Relaxed crystal structures

FeGeO3 (Pmma), relaxed in r2SCAN+U:
{"group": "Pmma", "cell": {"a": 7.844, "b": 3.034, "c": 5.078}, "sites": [["Fe", "2d", 0, 0.5, 0.5], ["Ge", "2e", 0.25, 0, 0.0572], ["O", "2f", 0.25, 0.5, 0.8644], ["O", "4i", 0.0717, 0, 0.2621]]}

FeGeO3 (P-1), relaxed in r2SCAN+U:
{"group": "P-1", "cell": {"a": 3.028, "b": 5.897, "c": 6.71, "alpha": 78.89, "beta": 77.07, "gamma": 88.22}, "sites": [["Fe", "2i", 0.159, 0.3193, 0.1843], ["Ge", "2i", 0.3995, 0.2045, 0.6891], ["O", "2i", 0.0267, 0.7482, 0.4655], ["O", "2i", 0.32, 0.4195, 0.8397], ["O", "2i", 0.3514, 0.9187, 0.8101]]}

Fe2GeO5 (Imm2), relaxed in r2SCAN+U:
{"group": "Imm2", "cell": {"a": 3.053, "b": 14.958, "c": 3.884}, "sites": [["Ge", "2a", 0, 0, 0.25], ["O", "2b", 0, 0.5, 0.9816], ["O", "4d", 0, 0.0998, 0.012], ["Fe", "4d", 0, 0.3118, 0.4969], ["O", "4d", 0, 0.2811, 0]]}

Fe3Ge2O8 (C2/m), relaxed in r2SCAN+U:
{"group": "C2/m", "cell": {"a": 25.408, "b": 3.048, "c": 3.926, "beta": 92.78}, "sites": [["Fe", "2a", 0, 0, 0], ["Fe", "4i", 0.2141, 0, 0.2403], ["Ge", "4i", 0.6019, 0, 0.4416], ["O", "4i", 0.5446, 0, 0.1808], ["O", "4i", 0.1006, 0, 0.6753], ["O", "4i", 0.6619, 0, 0.2381], ["O", "4i", 0.2316, 0, 0.748]]}

FeGeO3 (P2/m), relaxed in r2SCAN+U:
{"group": "P2/m", "cell": {"a": 9.995, "b": 3.014, "c": 4.869, "beta": 105.86}, "sites": [["Fe", "1a", 0, 0, 0], ["Fe", "1d", 0.5, 0, 0], ["Ge", "2n", 0.7976, 0.5, 0.3873], ["O", "2n", 0.9117, 0.5, 0.1806], ["O", "2n", 0.6234, 0.5, 0.1851], ["O", "2m", 0.8194, 0, 0.5974]]}

Fe3Ge2O8 (Pnnm), relaxed in r2SCAN+U:
{"group": "Pnnm", "cell": {"a": 25.38, "b": 3.926, "c": 3.048}, "sites": [["Fe", "2a", 0, 0, 0], ["Fe", "4g", 0.2141, 0.1729, 0], ["Ge", "4g", 0.3981, 0.9095, 0], ["O", "4g", 0.4554, 0.6667, 0], ["O", "4g", 0.1006, 0.6437, 0], ["O", "4g", 0.3381, 0.687, 0], ["O", "4g", 0.2316, 0.6762, 0]]}

Fe3Ge2O8 (P21/c), relaxed in r2SCAN+U:
{"group": "P2_1/c", "cell": {"a": 8.548, "b": 8.337, "c": 9.214, "beta": 117.65}, "sites": [["Fe", "4e", 0.07, 0.143, 0.1052], ["Fe", "4e", 0.196, 0.6161, 0.8721], ["Fe", "4e", 0.3447, 0.6151, 0.6405], ["Ge", "4e", 0.2176, 0.5204, 0.2323], ["Ge", "4e", 0.3698, 0.2497, 0.4865], ["O", "4e", 0.0492, 0.1214, 0.6331], ["O", "4e", 0.0871, 0.5985, 0.6275], ["O", "4e", 0.1701, 0.6385, 0.3671], ["O", "4e", 0.2027, 0.1195, 0.3589], ["O", "4e", 0.2915, 0.6291, 0.1153], ["O", "4e", 0.297, 0.1315, 0.0993], ["O", "4e", 0.405, 0.1066, 0.8585], ["O", "4e", 0.4345, 0.6532, 0.8869]]}

Fe3Ge2O8 (Cmce), relaxed in r2SCAN+U:
{"group": "Cmce", "cell": {"a": 6.063, "b": 11.307, "c": 8.277}, "sites": [["Fe", "4a", 0, 0, 0], ["Fe", "8e", 0.25, 0.1347, 0.25], ["Ge", "8f", 0, 0.3759, 0.1087], ["O", "8f", 0, 0.2485, 0.2326], ["O", "8f", 0, 0.001, 0.2542], ["O", "16g", 0.2619, 0.1208, 0.0104]]}
